Relaxed surfaces of Rb2CuVSe4 (Fddd)

Miller indices refer to the conventional cell with roughly a = 5.6 Å, b = 13.6 Å, c = 23.9 Å. A slab's termination, or an adsorbate's site, needn't be the most stable one. Unless it was free, the lattice is the bulk crystal's, which may come from another functional.

A (011) slab (4 Cu, 8 Rb, 16 Se and 4 V atoms), relaxed in r2SCAN+rVV10:
32
Lattice="5.6197 0 0 0 13.7836 0 0 0 26.0897" pbc="T T F"
Rb 5.137 5.752 8.12
Rb 3.293 12.644 8.12
Se 3.512 2.563 8.238
Se 4.918 9.455 8.238
Se 0.498 0.169 9.493
Se 2.312 7.061 9.493
Cu 2.009 1.975 10.019
V 4.812 1.98 10.029
Cu 0.801 8.867 10.019
V 3.618 8.872 10.029
Se 0.523 3.748 10.657
Se 2.287 10.64 10.657
Se 3.491 1.396 11.817
Se 4.939 8.288 11.817
Rb 3.398 5.098 12.23
Rb 5.032 11.99 12.23
Rb 0.588 2.097 13.86
Rb 2.222 8.989 13.86
Se 0.681 5.799 14.273
Se 2.129 12.69 14.273
Se 3.333 3.447 15.432
Se 5.097 10.338 15.432
V 2.002 5.215 16.061
Cu 4.819 5.22 16.071
V 0.808 12.107 16.061
Cu 3.611 12.112 16.071
Se 5.121 0.134 16.597
Se 3.308 7.026 16.597
Se 0.702 4.632 17.852
Se 2.108 11.523 17.852
Rb 2.327 1.443 17.97
Rb 0.483 8.334 17.97

A (001) slab (2 Cu, 4 Rb, 8 Se and 2 V atoms), relaxed in r2SCAN+rVV10:
16
Lattice="5.6197 0 0 2.8099 6.8156 0 0 0 25.2444" pbc="T T F"
Rb 2.107 1.704 8.041
Se 4.839 3.791 8.275
Se 7.806 6.432 8.275
V 3.512 5.112 9.597
Cu 6.322 5.112 9.626
Se 2.2 3.783 10.943
Se 4.824 6.441 10.943
Rb 4.917 1.704 11.32
Rb 3.512 5.112 13.924
Se 3.605 0.375 14.301
Se 6.229 3.033 14.301
Cu 2.107 1.704 15.618
V 4.917 1.704 15.647
Se 0.624 0.383 16.969
Se 3.591 3.025 16.969
Rb 6.322 5.112 17.203

A (111) slab (6 Cu, 12 Rb, 24 Se and 6 V atoms), relaxed in r2SCAN+rVV10 with the first 16 atoms held:
48
Lattice="7.3721 0 0 1.071 12.259 0 0 0 30.1322" pbc="T T F"
Se 2.662 9.346 13.028
Cu 7.073 1.826 13.162
Rb 3.387 3.465 13.517
Se 5.117 6.532 13.453
Se 5.277 0.341 13.733
V 3.387 7.68 14.431
Se 1.657 6.23 14.846
Rb 7.073 9.319 14.787
Se 0.36 2.726 15.286
Rb 3.387 11.896 15.345
V 6.002 1.276 15.701
Se 4.112 8.615 16.399
Rb 6.002 5.491 16.615
Se 4.272 2.424 16.679
Cu 2.316 7.13 16.97
Se 7.798 11.869 17.105
Se 5.04 10.55 8.061
Cu 1.602 2.788 8.28
Se 7.176 7.568 8.338
Se 7.147 1.5 8.534
Rb 5.393 4.802 8.493
Rb 1.772 10.296 9.18
V 5.573 8.797 9.359
Se 3.726 7.466 9.748
Se 2.553 3.694 10.113
Rb 4.47 0.522 10.483
V 0.667 2.32 10.575
Se 6.405 9.612 11.377
Rb 0.85 6.649 11.473
Se 6.442 3.553 11.613
Se 1.325 0.607 11.902
Cu 4.479 8.252 11.893
Cu 4.91 0.704 18.239
Se 8.064 8.349 18.23
Se 2.948 5.403 18.519
Rb 1.167 2.307 18.659
Se 4.055 11.604 18.755
V 1.35 6.636 19.557
Rb 4.919 8.434 19.65
Se 6.837 5.262 20.019
Se 5.664 1.49 20.385
V 3.816 0.16 20.773
Rb 1.316 10.919 20.953
Rb 3.997 4.155 21.64
Se 2.242 7.457 21.598
Se 2.213 1.389 21.794
Cu 7.787 6.168 21.852
Se 5.42 10.665 22.071

A (119) slab (10 Cu, 20 Rb, 40 Se and 10 V atoms), relaxed in r2SCAN+rVV10:
80
Lattice="7.3721 0 0 2.2667 26.2707 0 0 0 31.095" pbc="T T F"
Se 4.379 20.01 8.032
Rb 8.928 18.184 8.577
Se 5.907 16.911 9.477
V 5.184 19.066 9.898
Se 4.176 2.399 10.171
Se 2.376 15.314 10.281
Rb 2.623 21.992 10.31
Cu 3.352 4.435 10.648
Se 6.909 20.348 10.668
Rb 6.717 13.744 10.841
Se 0.694 1.117 10.872
Cu 4.152 16.719 11.101
Se 3.497 18.994 11.494
Rb 7.261 25.641 11.538
V 2.393 2.36 11.708
Se 3.771 12.254 11.889
Se 1.649 4.565 12.105
V 3.056 14.401 12.261
Se 7.549 10.719 12.638
Rb 7.809 17.548 12.551
Se 4.326 24.055 12.607
Cu 1.361 0.067 12.913
Se 4.783 15.636 13.143
Rb 6.136 3.116 13.17
Rb 4.546 9.133 13.216
Se 8.245 22.805 13.248
Cu 1.95 12.119 13.452
Se 3.141 1.478 13.697
Se 1.299 14.406 13.75
Rb 5.262 20.9 13.742
V 2.586 24.037 14.126
Se 1.63 7.666 14.242
Se 9.205 26.177 14.495
V 0.873 9.801 14.615
Se 5.418 6.079 14.975
Rb 5.669 12.889 14.985
Se 2.198 19.463 14.982
Cu 8.873 21.732 15.302
Rb 2.433 4.454 15.496
Se 2.572 11.062 15.508
Se 6.12 18.152 15.587
Rb 6.26 24.76 15.599
Cu 7.191 7.483 15.793
Se 6.494 9.752 16.113
Rb 3.024 16.325 16.11
Se 3.274 23.136 16.12
V 7.82 19.413 16.48
Se 6.86 3.037 16.6
Se 7.062 21.549 16.853
V 6.107 5.178 16.969
Se 7.393 14.808 17.345
Se 3.285 1.466 17.398
Rb 3.431 8.315 17.353
Cu 6.743 17.095 17.643
Se 7.82 6.409 17.847
Rb 4.147 20.082 17.879
Rb 2.557 26.098 17.925
Se 3.91 13.578 17.952
Cu 5.065 2.877 18.182
Se 4.366 5.16 18.488
Rb 8.256 11.666 18.544
Se 8.515 18.495 18.457
V 5.636 14.814 18.834
Se 7.044 24.65 18.99
Se 4.922 16.961 19.206
V 4.033 0.584 19.387
Rb 1.431 3.574 19.557
Se 5.195 10.22 19.601
Cu 4.541 12.496 19.994
Se 5.732 1.827 20.223
Rb 1.975 15.471 20.255
Se 1.784 8.867 20.427
Cu 5.34 24.78 20.447
Rb 6.07 7.223 20.785
Se 6.317 13.901 20.814
Se 2.25 0.545 20.924
V 3.508 10.149 21.197
Se 2.785 12.304 21.618
Rb 7.136 11.031 22.518
Se 4.313 9.205 23.063

A (101) slab (8 Cu, 16 Rb, 32 Se and 8 V atoms), relaxed in r2SCAN+rVV10:
64
Lattice="12.3057 0 0 0 13.6312 0 0 0 27.2812" pbc="T T F"
Se 9.022 0.127 8.051
Se 2.869 13.504 8.051
Rb 5.932 1.447 8.44
Rb 12.084 12.184 8.44
Se 11.571 2.648 8.67
Se 5.418 10.983 8.67
V 9.931 1.464 9.626
V 3.778 12.167 9.626
Cu 3.264 5.109 9.656
Cu 9.417 8.522 9.656
Se 8.302 2.845 10.547
Se 2.149 10.786 10.547
Se 1.8 6.544 10.593
Se 7.953 7.087 10.593
Rb 1.648 1.523 10.755
Rb 7.801 12.108 10.755
Se 4.491 3.791 11.017
Se 10.643 9.84 11.017
Rb 11.004 4.961 11.08
Rb 4.851 8.67 11.08
Se 10.852 0.135 11.305
Se 4.699 13.496 11.305
V 2.924 5.163 12.153
V 9.077 8.468 12.153
Cu 9.237 1.581 12.357
Cu 3.084 12.05 12.357
Se 1.421 3.853 13.242
Rb 7.231 4.926 13.179
Rb 1.079 8.705 13.179
Se 7.574 9.778 13.242
Se 7.613 0.356 13.642
Se 4.051 6.459 13.639
Se 10.204 7.172 13.639
Se 1.46 13.275 13.642
Se 10.243 2.963 14.039
Se 4.09 10.668 14.039
Rb 4.433 1.889 14.102
Rb 10.586 11.742 14.102
Cu 2.427 5.235 14.925
Cu 8.58 8.397 14.925
V 8.74 1.652 15.129
V 2.588 11.979 15.129
Se 0.812 6.68 15.976
Se 6.965 6.951 15.976
Rb 0.66 1.854 16.202
Rb 6.813 11.777 16.202
Se 7.174 3.025 16.264
Se 1.021 10.606 16.264
Rb 10.016 5.293 16.527
Rb 3.863 8.338 16.527
Se 9.864 0.271 16.688
Se 3.363 3.97 16.734
Se 9.515 9.661 16.734
Se 3.711 13.36 16.688
Cu 8.4 1.706 17.625
Cu 2.247 11.925 17.625
V 1.733 5.351 17.655
V 7.886 8.28 17.655
Se 0.093 4.167 18.611
Se 6.246 9.464 18.611
Rb 5.733 5.369 18.841
Rb 11.885 8.263 18.841
Se 2.642 6.688 19.23
Se 8.795 6.943 19.23

A (123) slab (12 Cu, 24 Rb, 48 Se and 12 V atoms), relaxed in r2SCAN+rVV10:
96
Lattice="14.649 0 0 -6.4676 16.4409 0 0 0 29.9681" pbc="T T F"
Se 10.546 4.315 7.965
Rb -1.336 6.33 8.256
Cu 3.616 7.114 8.668
Se 3.909 9.235 9.352
Se 1.875 5.947 9.495
Se 0.142 9.321 9.831
Se 5.506 13.828 9.808
V 10.925 4.229 10.145
Rb -6.463 16.431 10.094
V 2.032 8.172 10.324
Rb 2.485 12.156 10.287
Cu 4.9 0.019 10.389
Rb 10.452 0.377 10.469
Se 12.806 2.943 10.507
Se 11.327 6.363 10.981
Se 5.476 2.079 11.073
Se 9.101 3.304 11.217
Se -3.338 15.451 11.345
Se 1.786 2.555 11.646
Se 7.385 6.808 11.74
Rb 10.027 9.405 11.954
V 6.019 13.65 12.007
V 3.548 1.223 12.131
Rb 4.233 5.173 12.066
Cu 9.375 5.509 12.101
Cu 0.384 9.429 12.217
Rb -0.251 5.445 12.317
Se 7.879 12.395 12.286
Rb 5.563 9.623 12.39
Se 2.343 8.077 12.578
Se 6.394 15.758 12.884
Se 0.64 11.669 13.081
Se 4.265 12.655 13.143
Se -1.522 8.616 13.417
Se -3.031 12.013 13.614
Se 2.431 16.178 13.553
Rb 11.54 2.519 13.74
Rb -0.764 14.705 13.921
Cu 1.958 2.518 14.035
V 7.726 6.737 14.004
Cu 4.437 14.902 13.978
Rb 7.195 2.714 14.079
V -1.189 10.772 14.133
Rb -5.159 14.862 14.289
Se 3.923 1.175 14.379
Se 9.574 5.474 14.483
Se 8.064 8.87 14.801
Se 2.192 4.735 14.929
Se 5.893 5.793 15.039
Se 0.02 1.658 15.167
Se -1.489 5.054 15.485
Se 4.161 9.353 15.589
Rb 6.776 12.107 15.679
V 2.805 16.197 15.835
Rb 0.89 7.815 15.889
Cu 6.127 8.01 15.933
V 0.359 3.791 15.964
Cu -2.82 12.068 15.99
Rb 2.381 12.264 16.047
Rb 11.194 8.01 16.228
Se -0.814 10.791 16.415
Se 4.648 14.956 16.354
Se 9.606 1.913 16.551
Se -2.648 14.315 16.825
Se 0.976 15.3 16.887
Se 9.872 11.211 17.084
Se 5.741 2.452 17.39
Rb 2.521 0.905 17.578
Rb 8.335 5.084 17.651
Se 8.387 14.574 17.682
Cu 7.7 1.099 17.751
V 4.536 9.306 17.837
Cu -1.291 5.019 17.867
Rb 3.851 5.355 17.902
Rb 12.707 1.124 18.014
V -4.402 13.319 17.961
Se 0.699 3.72 18.228
Se 6.299 7.973 18.322
Se 4.955 11.518 18.623
Se -1.017 7.224 18.751
Se 2.608 8.449 18.895
Se 11.406 4.165 18.987
Se 9.927 7.585 19.461
Rb -2.367 10.151 19.499
V 6.052 2.356 19.644
Cu 3.184 10.509 19.579
Rb -0.868 14.813 19.681
V 11.808 6.299 19.823
Rb 8.08 10.539 19.874
Se 7.942 1.207 20.137
Se -3.889 13.141 20.16
Se 6.21 4.582 20.473
Se 4.176 1.293 20.616
Cu 4.469 3.414 21.3
Rb 9.42 4.198 21.712
Se 12.188 6.214 22.003

A (123) slab (18 Cu, 36 Rb, 72 Se and 18 V atoms), relaxed in r2SCAN+rVV10:
144
Lattice="14.649 0 0 -6.4676 16.4409 0 0 0 35.684" pbc="T T F"
Se 10.538 4.237 7.991
Rb -1.342 6.272 8.254
Cu 3.633 7.084 8.666
Se 3.924 9.209 9.339
Se 1.877 5.929 9.481
Se 0.153 9.312 9.763
Se 5.493 13.828 9.806
Rb 0.003 0.001 10.109
V 10.922 4.195 10.172
V 2.031 8.16 10.291
Rb 2.479 12.133 10.26
Cu 4.944 0.079 10.395
Rb 10.443 0.368 10.474
Se 12.812 2.928 10.552
Se 11.313 6.344 10.969
Se 5.508 2.121 11.138
Se 9.109 3.279 11.269
Se -3.297 15.483 11.309
Se 1.806 2.569 11.666
Se 7.391 6.785 11.749
Rb 9.966 9.395 11.891
V 5.99 13.644 12.009
Rb 4.238 5.199 12.074
Cu 9.382 5.493 12.124
V 3.569 1.238 12.153
Cu 0.359 9.43 12.153
Rb -0.251 5.443 12.317
Se 7.839 12.377 12.292
Rb 5.537 9.606 12.398
Se 2.314 8.083 12.549
Se 6.371 15.753 12.891
Se 0.6 11.66 13.044
Se 4.223 12.653 13.129
Se -1.568 8.604 13.308
Se -3.099 12.009 13.542
Se 2.423 16.187 13.587
Rb 11.534 2.525 13.787
Rb -0.769 14.685 13.926
V 7.732 6.723 14.014
V -1.258 10.755 14.046
Cu 4.414 14.886 13.978
Cu 1.984 2.544 14.054
Rb 7.188 2.703 14.161
Rb -5.144 14.881 14.171
Se 3.911 1.151 14.406
Se 9.588 5.472 14.511
Se 8.061 8.864 14.787
Se 2.22 4.761 14.949
Se 5.906 5.777 15.048
Se 0.039 1.707 15.179
Se -1.469 5.111 15.519
Se 4.145 9.301 15.577
Rb 6.676 11.99 15.673
Rb 0.936 7.854 15.845
Cu 6.131 7.997 15.927
Cu -2.899 12.04 15.934
V 2.801 16.174 15.862
V 0.38 3.835 15.974
Rb 11.217 8.082 16.135
Rb 2.288 12.16 16.082
Se -0.927 10.721 16.322
Se 4.653 14.916 16.353
Se 9.618 1.873 16.623
Se -2.678 14.269 16.812
Se 0.982 15.257 16.912
Se 9.816 11.204 17.091
Se 5.733 2.395 17.444
Se 8.281 14.604 17.372
Rb 2.529 0.894 17.713
Rb 8.324 5.035 17.688
Cu 7.685 1.042 17.782
V 4.508 9.26 17.84
V -4.508 13.343 17.844
Cu -1.217 5.12 17.902
Rb 12.792 1.127 17.996
Rb 3.939 5.269 17.971
Se 0.734 3.767 18.24
Se 6.368 7.999 18.312
Se 4.833 11.399 18.593
Se -0.982 7.346 18.772
Se 2.678 8.334 18.872
Se 11.499 4.29 19.061
Se 9.996 7.687 19.331
Se 0.927 11.882 19.362
Rb 3.432 14.521 19.549
Rb -2.288 10.443 19.602
V 6.087 2.327 19.71
Cu 2.899 10.563 19.75
V 11.848 6.43 19.822
Cu 8.518 14.606 19.757
Rb -0.936 14.749 19.839
Rb 7.973 10.614 20.011
Se -4.145 13.302 20.107
Se 7.937 1.051 20.165
Se 6.428 4.455 20.505
Se 0.561 0.386 20.636
Se 4.248 1.402 20.735
Se 6.588 13.739 20.897
Se 11.529 0.691 21.173
Se 2.557 5.011 21.278
Rb -0.721 3.459 21.523
Rb 5.144 7.723 21.513
Cu 4.484 3.618 21.63
V 1.258 11.848 21.638
Cu 10.235 7.717 21.706
V 6.917 15.881 21.67
Rb 0.769 7.918 21.758
Rb 9.583 3.637 21.897
Se -2.423 6.417 22.097
Se 3.099 10.594 22.142
Se 1.568 13.999 22.376
Se 10.426 9.95 22.555
Se -0.6 10.943 22.64
Se 8.278 6.85 22.793
Se -2.314 14.52 23.135
Rb 9.112 12.998 23.286
Rb 6.719 0.719 23.367
Se 6.81 10.226 23.392
V 2.898 4.924 23.531
Cu -0.359 13.173 23.531
Cu 11.734 0.669 23.56
Rb 2.23 0.963 23.609
V 8.659 8.96 23.675
Rb 4.683 13.208 23.793
Se 7.258 15.819 23.935
Se 4.662 3.593 24.018
Se 12.008 2.883 24.415
Se 3.297 7.121 24.375
Se 0.959 4.042 24.546
Se 3.336 16.259 24.715
Se 8.305 3.235 25.132
Rb 10.673 5.794 25.21
Cu 1.524 6.083 25.289
Rb -2.479 10.471 25.424
V -2.031 14.444 25.393
V 10.195 1.967 25.512
Rb 6.464 6.161 25.575
Se 9.156 8.775 25.878
Se -0.153 13.291 25.921
Se 4.591 0.234 26.203
Se -3.924 13.394 26.345
Cu -3.633 15.519 27.018
Rb 1.342 16.331 27.43
Se 10.579 1.925 27.693

A (121) slab (10 Cu, 20 Rb, 40 Se and 10 V atoms), relaxed in r2SCAN+rVV10 with the first 40 atoms held:
80
Lattice="12.3057 0 0 -2.5664 17.4799 0 0 0 28.6354" pbc="T T F"
Se 11.506 3.177 12.088
Se 6.992 15.32 12.085
V 4.36 0.561 12.152
Cu 9.871 4.931 12.152
Cu 3.076 9.301 12.152
Se 1.441 11.056 12.217
V 8.588 13.671 12.152
Se 3.389 16.392 12.219
Se 5.353 2.59 12.559
Se 10.825 7.066 12.69
Rb 8.559 1.178 12.92
Rb 0.481 14.288 12.92
Rb 5.03 6.027 13.517
Rb 10.541 10.397 13.517
Se 2.764 0.139 13.747
Se 8.235 4.615 13.879
Se 7.633 8.292 14.218
Se 9.582 13.629 14.221
Cu 3.718 2.274 14.285
Se 2.083 4.028 14.35
V 9.229 6.644 14.285
V 2.435 11.014 14.285
Cu 7.946 15.384 14.285
Se 4.031 9.365 14.353
Se 3.429 13.043 14.692
Se 11.467 0.038 14.824
Rb 1.123 7.26 15.054
Rb 6.634 11.63 15.054
Rb 11.183 3.37 15.651
Rb 3.105 16.48 15.651
Se 0.839 10.592 15.881
Se 6.311 15.067 16.012
Se 8.275 1.265 16.352
V 3.076 3.986 16.419
Se 10.223 6.602 16.354
Cu 8.588 8.356 16.419
Cu 1.793 12.726 16.419
V 7.304 17.096 16.419
Se 4.672 2.337 16.486
Se 0.158 14.481 16.483
Se 2.65 7.28 8.11
Se -0.219 3.422 8.478
Rb 6.433 2.993 9.112
Rb -0.363 6.821 9.351
Se 9.295 1.334 9.63
Se 9.031 5.058 9.898
Se 3.389 0.671 9.993
V 10.463 3.241 9.994
V 3.632 7.49 10.075
Se 5.253 5.885 10.218
Cu 2.485 16.651 10.164
Se 4.57 9.579 10.307
Rb 2.32 3.913 10.707
Rb 7.645 8.207 10.717
Se 10.214 14.04 10.663
Rb 9.662 17.401 10.851
Rb 4.586 12.816 11.326
Se 2.085 7.123 11.792
Se 7.695 11.612 11.775
Se 4.004 6.139 16.913
Se 9.576 10.473 16.93
Rb 7.197 4.786 17.135
Rb 1.874 0.176 17.359
Rb 9.355 13.859 17.585
Rb 3.985 9.782 17.696
Se 1.394 3.498 18.013
Se 6.961 8.109 18.162
Cu 9.234 1.062 18.386
Cu 2.46 5.435 18.391
V 8.12 9.996 18.611
V 1.124 14.46 18.583
Se 8.291 17.007 18.598
Se 2.658 12.717 18.702
Se 6.623 11.857 18.787
Se 2.176 16.431 18.959
Rb -0.196 10.914 19.185
Rb 5.161 14.936 19.288
Se -0.553 14.191 20.05
Se 9.276 9.704 20.623
Cu 7.927 11.507 20.605

A (153) slab (10 Cu, 20 Rb, 40 Se and 10 V atoms), relaxed in r2SCAN+rVV10 with the first 36 atoms held:
80
Lattice="14.649 0 0 6.5645 13.3595 0 0 0 30.0302" pbc="T T F"
V 7.705 1.144 12.377
Se 4.142 4.189 12.64
Se 13.741 5.767 12.701
V 10.178 8.812 12.963
Se 9.849 6.549 13.165
Se 9.551 0.197 13.36
Rb 15.592 2.962 13.456
Cu 6.088 3.12 13.55
Rb 11.232 3.278 13.644
Se 5.858 0.735 13.679
Rb 18.066 10.63 14.042
Se 8.791 13.173 14.007
Cu 8.561 10.788 14.136
Rb 13.706 10.946 14.23
Se 13.183 0.352 14.326
Se 4.8 7.36 14.52
V 4.471 5.097 14.722
Se 15.557 8.142 14.984
Se 10.507 9.72 15.046
V 6.945 12.765 15.308
Se 6.615 10.502 15.51
Se 6.317 4.15 15.704
Rb 12.358 6.915 15.801
Cu 17.503 7.073 15.894
Se 2.624 4.688 16.024
Rb 7.998 7.231 15.988
Rb 8.268 1.223 16.387
Se 13.641 3.766 16.351
Cu 13.412 1.382 16.481
Rb 3.908 1.54 16.574
Se 9.949 4.305 16.671
Se 16.215 11.313 16.865
V 15.886 9.05 17.067
Se 12.323 12.095 17.329
Se 0.709 0.313 17.391
V 11.795 3.358 17.653
Se 17.026 9.254 8.224
Rb 13.899 8.27 8.961
Se 15.24 5.129 9.402
Rb 10.137 2.443 9.469
Se 11.54 5.661 9.648
Se 17.714 12.588 9.713
V 17.394 10.345 10.11
Se 7.376 0.223 10.322
V 13.425 4.75 10.636
Se 13.209 2.5 10.937
Se 19.256 9.443 11.097
Rb 10.831 12.363 11.248
Cu 15.855 12.453 11.221
Rb 20.733 12.499 11.204
Se 15.561 10.077 11.522
Rb 6.732 6.706 11.572
Se 12.029 9.185 11.698
Cu 11.775 6.781 11.757
Rb 16.864 6.953 11.789
Se 8.376 9.808 11.951
Se 8.041 3.404 12.172
Se 11.444 1.1 17.85
Rb 9.179 10.866 17.916
Se 17.704 8.09 18.09
Se 14.01 8.648 18.332
Cu 14.288 11.045 18.251
Rb 19.325 11.253 18.251
Rb 5.223 5.508 18.587
Rb 15.242 5.5 18.681
Se 10.465 7.736 18.663
Cu 10.193 5.347 18.809
Se 6.116 1.979 19.303
Se 6.85 8.601 19.312
V 12.58 12.939 19.426
Se 12.13 4.262 19.74
V 8.746 7.37 20.106
Se 8.231 5.17 20.198
Se 14.478 12.132 20.386
Cu 4.393 1.192 20.521
Rb 9.442 2.011 20.489
Se 10.67 12.331 20.707
Rb 12.315 9.369 21.122
Cu 7.67 9.299 21.303
Se 9.343 8.121 22.244

A (121) slab (10 Cu, 20 Rb, 40 Se and 10 V atoms), relaxed in r2SCAN+rVV10 with the first 40 atoms held:
80
Lattice="12.3057 0 0 -2.5664 17.4799 0 0 0 28.571" pbc="T T F"
Se 11.506 3.177 12.088
Se 6.992 15.32 12.085
V 4.36 0.561 12.152
Cu 9.871 4.931 12.152
Cu 3.076 9.301 12.152
Se 1.441 11.056 12.217
V 8.588 13.671 12.152
Se 3.389 16.392 12.219
Se 5.353 2.59 12.559
Se 10.825 7.066 12.69
Rb 8.559 1.178 12.92
Rb 0.481 14.288 12.92
Rb 5.03 6.027 13.517
Rb 10.541 10.397 13.517
Se 2.764 0.139 13.747
Se 8.235 4.615 13.879
Se 7.633 8.292 14.218
Se 9.582 13.629 14.221
Cu 3.718 2.274 14.285
Se 2.083 4.028 14.35
V 9.229 6.644 14.285
V 2.435 11.014 14.285
Cu 7.946 15.384 14.285
Se 4.031 9.365 14.353
Se 3.429 13.043 14.692
Se 11.467 0.038 14.824
Rb 1.123 7.26 15.054
Rb 6.634 11.63 15.054
Rb 11.183 3.37 15.651
Rb 3.105 16.48 15.651
Se 0.839 10.592 15.881
Se 6.311 15.067 16.012
Se 8.275 1.265 16.352
V 3.076 3.986 16.419
Se 10.223 6.602 16.354
Cu 8.588 8.356 16.419
Cu 1.793 12.726 16.419
V 7.304 17.096 16.419
Se 4.672 2.337 16.486
Se 0.158 14.481 16.483
Se 2.627 7.44 8.091
Se -0.184 3.351 8.496
Rb 6.446 2.939 9.14
Rb -0.333 6.737 9.374
Se 9.331 1.262 9.653
Se 9.045 4.998 9.872
Se 3.391 0.666 9.98
V 10.48 3.192 9.997
Se 5.177 5.827 10.145
V 3.63 7.512 10.056
Cu 9.205 12.224 10.18
Cu 2.497 16.66 10.161
Se 4.659 9.555 10.364
Se -2.038 14.163 10.566
Rb 2.327 3.897 10.776
Rb 7.644 7.965 10.804
Rb 0.002 0.039 10.989
Rb 4.446 12.781 11.351
Se 7.66 11.534 11.667
Se 2.083 7.14 11.761
Se 9.581 10.518 16.81
Se 4.005 6.124 16.904
Rb 7.218 4.876 17.22
Rb 1.923 0.139 17.582
Rb 4.021 9.693 17.767
Rb 9.337 13.761 17.795
Se 1.396 3.494 18.005
Se 7.005 8.102 18.207
Cu 9.167 0.997 18.41
Cu 2.459 5.434 18.39
Se 6.487 11.83 18.426
V 8.034 10.145 18.515
V 1.184 14.465 18.574
Se 8.274 16.991 18.591
Se 2.619 12.659 18.699
Se 2.333 16.395 18.918
Rb -0.309 10.921 19.196
Rb 5.218 14.719 19.431
Se -0.458 14.307 20.075
Se 9.037 10.218 20.48

A (131) slab (6 Cu, 12 Rb, 24 Se and 6 V atoms), relaxed in r2SCAN+rVV10 with the first 18 atoms held:
48
Lattice="10.8402 0 0 2.185 12.1102 0 0 0 27.8358" pbc="T T F"
Cu 3.887 4.381 11.733
Cu 9.308 10.307 12.607
Se 7.313 11.636 12.707
Se 11.302 11.609 12.895
Rb 3.887 11.966 12.852
V 1.702 4.123 13.481
Se 10.683 5.468 13.473
Rb 7.123 5.782 13.726
Se 3.562 5.409 13.877
Se 5.263 8.763 13.959
Rb 1.702 8.39 14.11
Se 8.982 8.704 14.362
V 7.123 10.049 14.355
Se 8.363 2.563 14.941
Rb 4.937 2.206 14.984
Se 1.512 2.536 15.128
Cu 10.358 3.865 15.229
Cu 4.937 9.791 16.103
Se 6.559 3.457 8.208
Se 9.675 0.017 9.297
Rb 6.245 0.443 9.512
Se 4.269 5.843 9.896
V 6.173 4.554 10.083
Rb 11.576 6.424 10.071
Se 9.626 9.338 10.412
Se 8.006 5.857 10.501
Rb 6.084 8.632 10.514
V 11.55 10.557 10.837
Se 2.556 9.233 10.923
Rb 9.287 2.701 11.355
Se 1.896 3.094 11.461
Se 5.91 3.026 11.848
Rb 10.337 11.42 16.067
Se 2.937 11.111 16.169
Se 6.935 11.09 16.427
V 8.203 3.455 17.009
Rb 2.52 5.547 17.042
Se 6.17 4.732 17.155
Se 9.987 4.808 17.434
Rb 7.98 7.784 17.513
Se 11.55 8.497 17.72
Se 4.526 8.19 17.848
V 2.807 9.655 17.911
Rb 0.649 1.652 18.263
Se 8.114 1.685 18.593
Cu 6.327 3.049 18.643
Cu 11.752 9.812 19.55
Se 2.883 10.828 19.941

A (133) slab (8 Cu, 16 Rb, 32 Se and 8 V atoms), relaxed in r2SCAN+rVV10 with the first 24 atoms held:
64
Lattice="10.8402 0 0 -4.2852 13.1006 0 0 0 29.8915" pbc="T T F"
Rb 1.702 9.9 12.248
Se 5.263 10.3 12.202
Se -1.858 10.135 12.574
V -3.718 11.434 12.926
V 8.173 4.526 13.734
Se 6.313 5.825 14.086
Rb 2.752 6.06 14.412
Se -0.808 5.66 14.458
Cu 4.937 10.719 14.542
Rb 0.567 2.278 14.671
Se 3.993 2.633 14.725
Se 7.982 2.557 14.898
Se 2.943 11.973 14.993
Se 6.932 11.897 15.167
Rb -0.483 12.252 15.22
Cu 5.988 3.811 15.35
Se 0.893 8.87 15.433
Rb -2.668 8.47 15.479
Se 4.612 8.705 15.806
V 2.752 10.004 16.157
V 3.803 3.096 16.965
Se 1.943 4.395 17.317
Rb 9.223 4.63 17.644
Se 5.663 4.23 17.69
Se 1.52 5.327 8.053
Rb 0.915 9 8.127
Cu 6.783 0.702 8.276
Se 4.942 1.951 8.596
Cu 3.501 6.152 8.741
Rb 1.525 1.899 8.923
Se -1.185 11.718 8.928
Se 2.635 11.769 9.238
V 0.592 12.931 9.676
V 1.576 5.886 10.368
Se 3.642 7.006 10.825
Se -0.158 7.278 10.851
Rb 7.179 7.55 11.258
Cu -1.556 12.117 11.271
Se 8.346 4.057 11.467
Se 1.478 4.015 11.647
Rb 4.935 3.645 11.659
Se 0.768 0.32 11.777
Se 4.737 0.169 11.916
Rb 8.207 0.522 12.125
Cu -0.521 5.262 12.125
Cu 0.579 9.275 17.773
Se -0.404 1.24 17.855
Rb 7.019 0.87 18.022
Se 3.579 1.127 18.09
Se -1.419 10.556 18.137
Se 2.568 10.449 18.391
Rb 6.034 10.863 18.439
Cu 1.589 2.384 18.566
Se 7.359 7.478 18.727
Rb 3.784 6.968 18.813
Se 0.243 7.252 19.004
V -1.611 8.6 19.376
V 10.22 1.673 20.145
Se 8.345 2.882 20.499
Se 1.231 2.835 20.887
Rb -1.662 12.554 20.997
Se 5.745 12.817 21.212
Se -1.769 9.091 21.546
Rb -0.936 5.597 21.739
